Relaxed structures from a DFT study of atomic O adsorbed on Ru(0001) precovered with 7.9 CO per nm²

They can include metastable forms and reference structures, such as a clean host or a free molecule. Learned potentials proposed many of the starting structures, and made any amorphous part.

A slab (C8O9Ru64), relaxed in rev-vdW-DF2 with the first 32 atoms held:
81
Lattice="10.8425 0 0 -5.4212 9.3898 0 0 0 22.5" pbc="T T F"
Ru 0 1.565 6
Ru 2.711 1.565 6
Ru 5.421 1.565 6
Ru 8.132 1.565 6
Ru -1.355 3.912 6
Ru 1.355 3.912 6
Ru 4.066 3.912 6
Ru 6.777 3.912 6
Ru -2.711 6.26 6
Ru 0 6.26 6
Ru 2.711 6.26 6
Ru 5.421 6.26 6
Ru -4.066 8.607 6
Ru -1.355 8.607 6
Ru 1.355 8.607 6
Ru 4.066 8.607 6
Ru 1.355 0.783 8.138
Ru 4.066 0.783 8.138
Ru 6.777 0.783 8.138
Ru 9.487 0.783 8.138
Ru 0 3.13 8.138
Ru 2.711 3.13 8.138
Ru 5.421 3.13 8.138
Ru 8.132 3.13 8.138
Ru -1.355 5.477 8.138
Ru 1.355 5.477 8.138
Ru 4.066 5.477 8.138
Ru 6.777 5.477 8.138
Ru -2.711 7.825 8.138
Ru 0 7.825 8.138
Ru 2.711 7.825 8.138
Ru 5.421 7.825 8.138
Ru 5.431 1.565 10.23
Ru -2.699 6.261 10.225
Ru 2.724 6.256 10.233
Ru 4.058 8.613 10.25
Ru 8.137 1.547 10.251
Ru 0.019 1.568 10.259
Ru 2.728 1.554 10.266
Ru -1.327 3.923 10.271
Ru 1.358 3.921 10.266
Ru 4.075 3.911 10.259
Ru 6.772 3.914 10.264
Ru 0.015 6.248 10.282
Ru 5.427 6.249 10.266
Ru -4.037 8.615 10.271
Ru -1.356 8.615 10.279
Ru 1.373 8.611 10.256
Ru 1.388 0.766 12.325
Ru 9.519 0.799 12.337
Ru 0.002 3.159 12.324
Ru 4.036 0.761 12.359
Ru 6.812 0.776 12.436
Ru 2.669 3.099 12.408
Ru 8.182 3.118 12.388
Ru 5.438 3.165 12.438
Ru -1.276 5.443 12.376
Ru 1.321 5.457 12.36
Ru 4.111 5.47 12.436
Ru 6.754 5.463 12.376
Ru -0.001 7.821 12.396
Ru -2.701 7.91 12.375
Ru 2.724 7.855 12.431
Ru 5.44 7.873 12.387
O -2.666 6.279 13.532
C 5.552 1.635 13.859
C 2.849 6.32 13.854
C 2.532 9.289 13.943
C 5.224 4.572 13.974
C 2.412 2.96 14.295
C 8.358 3.203 14.289
C -0.161 7.731 14.303
C 5.602 7.982 14.289
O 5.305 1.496 15.011
O 2.595 6.188 15.005
O 8.17 0.016 15.096
O 5.356 4.651 15.141
O 2.271 2.881 15.436
O 8.442 3.263 15.436
O -0.261 7.673 15.447
O 5.696 8.024 15.436

A slab (C8O9Ru64), relaxed in rev-vdW-DF2 with the first 32 atoms held:
81
Lattice="10.8425 0 0 -5.4212 9.3898 0 0 0 22.5" pbc="T T F"
Ru 0 1.565 6
Ru 2.711 1.565 6
Ru 5.421 1.565 6
Ru 8.132 1.565 6
Ru -1.355 3.912 6
Ru 1.355 3.912 6
Ru 4.066 3.912 6
Ru 6.777 3.912 6
Ru -2.711 6.26 6
Ru 0 6.26 6
Ru 2.711 6.26 6
Ru 5.421 6.26 6
Ru -4.066 8.607 6
Ru -1.355 8.607 6
Ru 1.355 8.607 6
Ru 4.066 8.607 6
Ru 1.355 0.783 8.138
Ru 4.066 0.783 8.138
Ru 6.777 0.783 8.138
Ru 9.487 0.783 8.138
Ru 0 3.13 8.138
Ru 2.711 3.13 8.138
Ru 5.421 3.13 8.138
Ru 8.132 3.13 8.138
Ru -1.355 5.477 8.138
Ru 1.355 5.477 8.138
Ru 4.066 5.477 8.138
Ru 6.777 5.477 8.138
Ru -2.711 7.825 8.138
Ru 0 7.825 8.138
Ru 2.711 7.825 8.138
Ru 5.421 7.825 8.138
Ru 2.737 1.564 10.247
Ru 5.416 1.569 10.25
Ru 4.061 3.898 10.242
Ru -2.705 6.249 10.247
Ru -0.015 1.566 10.267
Ru 8.141 1.558 10.264
Ru -1.344 3.913 10.255
Ru 1.367 3.889 10.258
Ru 6.776 3.903 10.254
Ru -0.005 6.26 10.266
Ru 2.714 6.267 10.269
Ru 5.427 6.265 10.269
Ru -4.08 8.588 10.26
Ru -1.346 8.615 10.27
Ru 1.359 8.587 10.274
Ru 4.078 8.606 10.26
Ru 4.055 0.789 12.314
Ru -0.013 3.113 12.311
Ru 2.698 3.118 12.307
Ru -1.362 5.46 12.307
Ru 0.025 7.804 12.324
Ru 6.738 0.746 12.413
Ru 1.382 0.82 12.415
Ru 9.496 0.828 12.367
Ru 5.382 3.108 12.403
Ru 8.175 3.11 12.427
Ru 1.315 5.479 12.435
Ru 4.031 5.457 12.398
Ru 6.783 5.498 12.405
Ru -2.694 7.833 12.408
Ru 2.641 7.796 12.379
Ru 5.469 7.796 12.384
O 4.069 8.6 13.533
C 0.71 5.375 14.234
C -2.113 8.001 14.215
C 6.699 0.33 14.271
C 1.256 1.044 14.299
C 5.058 2.899 14.264
C 8.489 2.992 14.296
C 6.834 5.591 14.305
C 3.763 5.668 14.273
O 0.381 5.332 15.346
O -1.814 8.101 15.331
O 6.692 0.093 15.402
O 1.178 1.172 15.445
O 4.872 2.776 15.399
O 8.669 2.916 15.436
O 3.64 5.812 15.412
O 6.861 5.643 15.457

A slab (C8O9Ru64), relaxed in rev-vdW-DF2 with the first 32 atoms held:
81
Lattice="10.8425 0 0 -5.4212 9.3898 0 0 0 22.5" pbc="T T F"
Ru 0 1.565 6
Ru 2.711 1.565 6
Ru 5.421 1.565 6
Ru 8.132 1.565 6
Ru -1.355 3.912 6
Ru 1.355 3.912 6
Ru 4.066 3.912 6
Ru 6.777 3.912 6
Ru -2.711 6.26 6
Ru 0 6.26 6
Ru 2.711 6.26 6
Ru 5.421 6.26 6
Ru -4.066 8.607 6
Ru -1.355 8.607 6
Ru 1.355 8.607 6
Ru 4.066 8.607 6
Ru 1.355 0.783 8.138
Ru 4.066 0.783 8.138
Ru 6.777 0.783 8.138
Ru 9.487 0.783 8.138
Ru 0 3.13 8.138
Ru 2.711 3.13 8.138
Ru 5.421 3.13 8.138
Ru 8.132 3.13 8.138
Ru -1.355 5.477 8.138
Ru 1.355 5.477 8.138
Ru 4.066 5.477 8.138
Ru 6.777 5.477 8.138
Ru -2.711 7.825 8.138
Ru 0 7.825 8.138
Ru 2.711 7.825 8.138
Ru 5.421 7.825 8.138
Ru 5.423 1.565 10.249
Ru 8.138 1.551 10.238
Ru -2.701 6.255 10.222
Ru 1.37 8.611 10.241
Ru 4.058 8.614 10.236
Ru 0.009 1.561 10.261
Ru 2.72 1.556 10.264
Ru -1.332 3.914 10.276
Ru 1.354 3.914 10.264
Ru 4.079 3.91 10.265
Ru 6.761 3.914 10.276
Ru 0.013 6.239 10.277
Ru 5.423 6.24 10.278
Ru 2.719 6.251 10.253
Ru -4.046 8.615 10.277
Ru -1.364 8.621 10.276
Ru 1.402 0.757 12.385
Ru 4.03 0.756 12.38
Ru 6.81 0.768 12.436
Ru 9.478 0.777 12.406
Ru 2.715 3.13 12.393
Ru 8.136 3.135 12.375
Ru 0 3.174 12.38
Ru 5.427 3.176 12.381
Ru -1.28 5.435 12.373
Ru 6.704 5.434 12.373
Ru 1.318 5.457 12.378
Ru 4.113 5.453 12.383
Ru -0.007 7.818 12.377
Ru 2.715 7.85 12.426
Ru 5.432 7.821 12.373
Ru -2.708 7.911 12.372
O -2.707 6.256 13.504
C -0.059 1.508 13.806
C 5.527 1.511 13.824
C 2.735 6.359 13.816
C 2.611 9.352 13.96
C 2.716 3.13 14.304
C 8.141 3.296 14.285
C -0.165 7.721 14.285
C 5.572 7.74 14.283
O 0.067 1.603 14.985
O 5.343 1.609 14.993
O 2.711 6.166 14.988
O 2.682 9.37 15.137
O 8.141 3.392 15.431
O -0.26 7.663 15.43
O 5.654 7.691 15.429
O 2.715 3.128 15.454

A slab (C8O9Ru64), relaxed in rev-vdW-DF2 with the first 32 atoms held:
81
Lattice="10.8425 0 0 -5.4212 9.3898 0 0 0 22.5" pbc="T T F"
Ru 0 1.565 6
Ru 2.711 1.565 6
Ru 5.421 1.565 6
Ru 8.132 1.565 6
Ru -1.355 3.912 6
Ru 1.355 3.912 6
Ru 4.066 3.912 6
Ru 6.777 3.912 6
Ru -2.711 6.26 6
Ru 0 6.26 6
Ru 2.711 6.26 6
Ru 5.421 6.26 6
Ru -4.066 8.607 6
Ru -1.355 8.607 6
Ru 1.355 8.607 6
Ru 4.066 8.607 6
Ru 1.355 0.783 8.138
Ru 4.066 0.783 8.138
Ru 6.777 0.783 8.138
Ru 9.487 0.783 8.138
Ru 0 3.13 8.138
Ru 2.711 3.13 8.138
Ru 5.421 3.13 8.138
Ru 8.132 3.13 8.138
Ru -1.355 5.477 8.138
Ru 1.355 5.477 8.138
Ru 4.066 5.477 8.138
Ru 6.777 5.477 8.138
Ru -2.711 7.825 8.138
Ru 0 7.825 8.138
Ru 2.711 7.825 8.138
Ru 5.421 7.825 8.138
Ru 5.432 1.567 10.24
Ru 4.065 3.885 10.24
Ru -0.009 1.558 10.275
Ru 2.718 1.563 10.252
Ru 8.158 1.559 10.271
Ru -1.343 3.914 10.252
Ru 1.366 3.913 10.255
Ru 6.78 3.923 10.262
Ru -2.706 6.252 10.251
Ru 0.003 6.253 10.259
Ru 2.709 6.274 10.253
Ru 5.442 6.264 10.271
Ru -4.066 8.605 10.278
Ru -1.346 8.594 10.257
Ru 1.37 8.598 10.27
Ru 4.068 8.597 10.268
Ru 1.398 0.809 12.301
Ru 6.74 0.798 12.294
Ru 2.721 3.128 12.303
Ru 5.423 3.133 12.296
Ru 6.776 5.495 12.316
Ru 4.069 0.828 12.439
Ru 9.484 0.824 12.379
Ru 0.007 3.071 12.43
Ru 8.114 3.092 12.425
Ru 4.1 5.431 12.417
Ru -1.372 5.468 12.399
Ru 1.388 5.488 12.403
Ru -2.761 7.835 12.433
Ru 0.038 7.843 12.414
Ru 2.682 7.802 12.374
Ru 5.459 7.787 12.374
O 4.074 8.616 13.548
C 7.644 2.833 14.25
C 4.608 5.316 14.244
C 3.985 1.386 14.251
C 0.112 2.642 14.278
C -1.534 5.417 14.294
C 1.577 5.384 14.295
C -3.154 8.048 14.28
C 0.133 8.109 14.295
O 3.935 1.698 15.366
O 0.164 2.383 15.405
O 7.388 2.667 15.367
O 1.665 5.323 15.444
O 4.898 5.256 15.364
O -1.622 5.395 15.445
O -3.375 8.18 15.408
O 0.202 8.251 15.439

A slab (C8O9Ru64), relaxed in rev-vdW-DF2 with the first 32 atoms held:
81
Lattice="10.8425 0 0 -5.4212 9.3898 0 0 0 22.5" pbc="T T F"
Ru 0 1.565 6
Ru 2.711 1.565 6
Ru 5.421 1.565 6
Ru 8.132 1.565 6
Ru -1.355 3.912 6
Ru 1.355 3.912 6
Ru 4.066 3.912 6
Ru 6.777 3.912 6
Ru -2.711 6.26 6
Ru 0 6.26 6
Ru 2.711 6.26 6
Ru 5.421 6.26 6
Ru -4.066 8.607 6
Ru -1.355 8.607 6
Ru 1.355 8.607 6
Ru 4.066 8.607 6
Ru 1.355 0.783 8.138
Ru 4.066 0.783 8.138
Ru 6.777 0.783 8.138
Ru 9.487 0.783 8.138
Ru 0 3.13 8.138
Ru 2.711 3.13 8.138
Ru 5.421 3.13 8.138
Ru 8.132 3.13 8.138
Ru -1.355 5.477 8.138
Ru 1.355 5.477 8.138
Ru 4.066 5.477 8.138
Ru 6.777 5.477 8.138
Ru -2.711 7.825 8.138
Ru 0 7.825 8.138
Ru 2.711 7.825 8.138
Ru 5.421 7.825 8.138
Ru 5.432 1.554 10.233
Ru 8.135 1.552 10.248
Ru -2.704 6.257 10.232
Ru 4.053 8.607 10.242
Ru 0.008 1.559 10.252
Ru 2.72 1.564 10.276
Ru -1.331 3.916 10.268
Ru 1.365 3.908 10.278
Ru 4.075 3.907 10.261
Ru 6.765 3.919 10.259
Ru 0.007 6.243 10.271
Ru 5.432 6.237 10.258
Ru 2.717 6.265 10.25
Ru -4.048 8.612 10.269
Ru -1.364 8.613 10.274
Ru 1.375 8.609 10.255
Ru 2.687 3.104 12.307
Ru 1.403 0.77 12.377
Ru 4.02 0.759 12.359
Ru 6.803 0.763 12.433
Ru 9.474 0.765 12.447
Ru 8.149 3.142 12.37
Ru 0.015 3.172 12.374
Ru -1.278 5.439 12.372
Ru 1.313 5.442 12.364
Ru 6.735 5.451 12.374
Ru 0.006 7.823 12.386
Ru 2.712 7.83 12.394
Ru 5.428 7.829 12.366
Ru -2.706 7.906 12.371
Ru 5.417 3.147 12.455
Ru 4.094 5.454 12.451
O -2.676 6.275 13.521
C -0.018 1.527 13.823
C 2.785 6.191 13.84
C 5.487 1.614 13.859
C 8.126 0.201 13.972
C 5.094 4.476 14.01
C 8.206 3.322 14.278
C -0.114 7.753 14.295
C 5.545 7.797 14.279
O 5.276 1.453 15.014
O 0.134 1.649 14.994
O 2.557 6.216 15.003
O 8.134 0.084 15.144
O 5.202 4.553 15.178
O 8.23 3.43 15.422
O -0.195 7.708 15.44
O 5.612 7.771 15.426
